Relaxed structures from a DFT study of the reaction SiH4(g) → SiH3* + H* (dissociative adsorption) at the two atoms of one dimer (bare Si and bare Si) on clean Si(001)-2×1, with one C atom in the nearest like top site that isn't bonded to the site

They can include metastable forms and reference structures, such as a clean host or a free molecule. Learned potentials proposed many of the starting structures, and made any amorphous part.

A slab (CH36Si112), relaxed in r2SCAN+rVV10 with the first 64 atoms held:
149
Lattice="15.3748 0 0 0 15.3748 0 0 0 25" pbc="T T F"
H 1.922 0.789 6
H 5.766 0.789 6
H 9.609 0.789 6
H 13.453 0.789 6
H 1.922 3.055 6
H 5.766 3.055 6
H 9.609 3.055 6
H 13.453 3.055 6
H 1.922 4.633 6
H 5.766 4.633 6
H 9.609 4.633 6
H 13.453 4.633 6
H 1.922 6.899 6
H 5.766 6.899 6
H 9.609 6.899 6
H 13.453 6.899 6
H 1.922 8.476 6
H 5.766 8.476 6
H 9.609 8.476 6
H 13.453 8.476 6
H 1.922 10.742 6
H 5.766 10.742 6
H 9.609 10.742 6
H 13.453 10.742 6
H 1.922 12.32 6
H 5.766 12.32 6
H 9.609 12.32 6
H 13.453 12.32 6
H 1.922 14.586 6
H 5.766 14.586 6
H 9.609 14.586 6
H 13.453 14.586 6
Si 1.922 1.922 6.968
Si 5.766 1.922 6.968
Si 9.609 1.922 6.968
Si 13.453 1.922 6.968
Si 1.922 5.766 6.968
Si 5.766 5.766 6.968
Si 9.609 5.766 6.968
Si 13.453 5.766 6.968
Si 1.922 9.609 6.968
Si 5.766 9.609 6.968
Si 9.609 9.609 6.968
Si 13.453 9.609 6.968
Si 1.922 13.453 6.968
Si 5.766 13.453 6.968
Si 9.609 13.453 6.968
Si 13.453 13.453 6.968
Si 0 1.922 8.327
Si 3.844 1.922 8.327
Si 7.687 1.922 8.327
Si 11.531 1.922 8.327
Si 0 5.766 8.327
Si 3.844 5.766 8.327
Si 7.687 5.766 8.327
Si 11.531 5.766 8.327
Si 0 9.609 8.327
Si 3.844 9.609 8.327
Si 7.687 9.609 8.327
Si 11.531 9.609 8.327
Si 0 13.453 8.327
Si 3.844 13.453 8.327
Si 7.687 13.453 8.327
Si 11.531 13.453 8.327
Si 3.917 0.007 9.693
Si 15.355 0.003 9.692
Si 3.85 3.845 9.682
Si 7.626 3.844 9.677
Si 11.548 3.841 9.675
Si 15.304 3.844 9.686
Si 3.916 7.681 9.691
Si 7.66 7.692 9.674
Si 11.605 7.69 9.672
Si 15.355 7.684 9.69
Si 3.868 11.531 9.691
Si 7.632 11.53 9.69
Si 11.544 11.533 9.689
Si 15.311 11.531 9.684
Si 7.659 15.371 9.676
Si 11.602 15.372 9.676
Si 1.956 0.003 10.942
Si 1.883 3.846 10.946
Si 9.585 3.84 10.924
Si 1.955 7.685 10.94
Si 9.638 7.731 10.893
Si 1.894 11.531 10.941
Si 9.634 15.324 10.9
Si 9.583 11.529 10.963
Si 5.73 3.848 11.127
Si 13.413 3.843 11.145
Si 13.422 11.533 11.142
Si 5.809 0.02 11.168
Si 13.474 0.009 11.157
Si 5.808 7.67 11.164
Si 13.474 7.679 11.153
Si 5.749 11.53 11.155
Si 9.625 1.866 12.19
Si 9.625 5.812 12.178
Si 1.922 1.923 12.274
Si 1.916 5.769 12.277
Si 1.921 9.606 12.267
Si 9.62 9.604 12.269
Si 1.921 13.454 12.268
Si 9.607 13.452 12.278
Si 13.437 9.61 12.549
Si 13.424 1.935 12.574
Si 5.796 1.968 12.576
Si 5.798 5.729 12.578
Si 13.414 5.751 12.568
Si 5.778 9.597 12.562
Si 5.775 13.463 12.562
Si 13.444 13.455 12.557
Si 7.898 5.514 13.747
Si 3.745 1.827 13.808
Si 11.358 1.806 13.801
Si 0.096 2.029 13.808
Si 7.876 2.207 13.776
Si 0.081 5.651 13.804
Si 3.742 5.864 13.808
Si 11.352 5.896 13.793
Si 3.737 9.5 13.803
Si 11.419 9.478 13.814
Si 7.829 9.642 13.787
Si 0.095 9.719 13.792
Si 0.104 13.347 13.802
Si 7.804 13.417 13.817
Si 3.738 13.564 13.804
Si 11.414 13.564 13.812
C 8.561 3.858 14.331
Si 10.364 3.854 14.408
Si 0.985 0.003 14.541
Si 2.841 3.845 14.546
Si 0.953 7.683 14.528
Si 2.853 11.533 14.535
Si 10.544 11.517 14.523
Si 8.688 0.117 14.589
Si 8.648 7.588 14.719
Si 8.326 11.518 15.211
Si 3.213 0.006 15.258
Si 10.914 0.004 15.284
Si 0.618 3.843 15.265
Si 3.177 7.685 15.251
Si 10.96 7.677 15.331
Si 0.627 11.528 15.254
H 5.952 8.905 16.232
H 5.976 6.421 16.353
H 8.031 7.676 16.431
Si 6.527 7.697 16.846
H 6.575 7.764 18.323

A slab (CH36Si112), relaxed in r2SCAN+rVV10 with the first 64 atoms held:
149
Lattice="15.3748 0 0 0 15.3748 0 0 0 25" pbc="T T F"
H 1.922 0.789 6
H 5.766 0.789 6
H 9.609 0.789 6
H 13.453 0.789 6
H 1.922 3.055 6
H 5.766 3.055 6
H 9.609 3.055 6
H 13.453 3.055 6
H 1.922 4.633 6
H 5.766 4.633 6
H 9.609 4.633 6
H 13.453 4.633 6
H 1.922 6.899 6
H 5.766 6.899 6
H 9.609 6.899 6
H 13.453 6.899 6
H 1.922 8.476 6
H 5.766 8.476 6
H 9.609 8.476 6
H 13.453 8.476 6
H 1.922 10.742 6
H 5.766 10.742 6
H 9.609 10.742 6
H 13.453 10.742 6
H 1.922 12.32 6
H 5.766 12.32 6
H 9.609 12.32 6
H 13.453 12.32 6
H 1.922 14.586 6
H 5.766 14.586 6
H 9.609 14.586 6
H 13.453 14.586 6
Si 1.922 1.922 6.968
Si 5.766 1.922 6.968
Si 9.609 1.922 6.968
Si 13.453 1.922 6.968
Si 1.922 5.766 6.968
Si 5.766 5.766 6.968
Si 9.609 5.766 6.968
Si 13.453 5.766 6.968
Si 1.922 9.609 6.968
Si 5.766 9.609 6.968
Si 9.609 9.609 6.968
Si 13.453 9.609 6.968
Si 1.922 13.453 6.968
Si 5.766 13.453 6.968
Si 9.609 13.453 6.968
Si 13.453 13.453 6.968
Si 0 1.922 8.327
Si 3.844 1.922 8.327
Si 7.687 1.922 8.327
Si 11.531 1.922 8.327
Si 0 5.766 8.327
Si 3.844 5.766 8.327
Si 7.687 5.766 8.327
Si 11.531 5.766 8.327
Si 0 9.609 8.327
Si 3.844 9.609 8.327
Si 7.687 9.609 8.327
Si 11.531 9.609 8.327
Si 0 13.453 8.327
Si 3.844 13.453 8.327
Si 7.687 13.453 8.327
Si 11.531 13.453 8.327
Si 3.918 0.006 9.692
Si 15.357 0.003 9.692
Si 3.845 3.844 9.678
Si 7.617 3.844 9.673
Si 11.54 3.844 9.681
Si 15.302 3.844 9.684
Si 3.918 7.681 9.692
Si 7.661 7.691 9.676
Si 11.606 7.69 9.674
Si 15.357 7.684 9.692
Si 3.869 11.531 9.69
Si 7.633 11.531 9.69
Si 11.547 11.531 9.689
Si 15.312 11.531 9.684
Si 7.661 15.371 9.676
Si 11.606 15.372 9.674
Si 1.957 0.003 10.942
Si 1.88 3.844 10.942
Si 9.568 3.843 10.928
Si 1.957 7.685 10.942
Si 9.638 7.735 10.898
Si 1.894 11.531 10.939
Si 9.638 15.326 10.898
Si 9.585 11.531 10.962
Si 5.723 3.843 11.119
Si 13.412 3.844 11.144
Si 13.424 11.531 11.146
Si 5.81 0.018 11.167
Si 13.476 0.011 11.156
Si 5.81 7.669 11.166
Si 13.476 7.677 11.156
Si 5.75 11.531 11.152
Si 9.618 1.864 12.19
Si 9.617 5.822 12.189
Si 1.92 1.923 12.273
Si 1.921 5.764 12.272
Si 1.925 9.609 12.267
Si 9.618 9.608 12.276
Si 1.925 13.453 12.266
Si 9.618 13.453 12.275
Si 13.426 1.938 12.573
Si 5.793 1.968 12.571
Si 5.793 5.72 12.571
Si 13.426 5.749 12.574
Si 5.777 9.6 12.56
Si 13.449 9.605 12.554
Si 5.777 13.461 12.561
Si 13.449 13.457 12.555
Si 3.745 1.828 13.806
Si 11.354 1.812 13.784
Si 0.097 2.032 13.81
Si 7.865 2.215 13.779
Si 7.865 5.472 13.778
Si 0.098 5.654 13.81
Si 3.745 5.861 13.806
Si 11.353 5.877 13.783
Si 3.742 9.502 13.803
Si 11.424 9.486 13.814
Si 7.813 9.639 13.805
Si 0.107 9.712 13.799
Si 0.107 13.348 13.799
Si 7.814 13.422 13.804
Si 3.742 13.561 13.803
Si 11.424 13.577 13.814
C 8.528 3.844 14.377
Si 0.989 0.004 14.536
Si 2.842 3.844 14.547
Si 10.35 3.844 14.467
Si 0.989 7.682 14.536
Si 2.851 11.532 14.534
Si 10.557 11.532 14.53
Si 8.674 0.132 14.594
Si 8.672 7.555 14.595
Si 8.338 11.531 15.21
Si 3.217 0.005 15.255
Si 10.908 0.021 15.278
Si 0.62 3.843 15.273
Si 3.217 7.684 15.255
Si 10.907 7.666 15.277
Si 0.626 11.53 15.256
H 10.776 3.849 16.33
H 8.965 2.609 17.34
H 8.955 5.076 17.338
Si 9.756 3.846 17.478
H 10.569 3.851 18.717
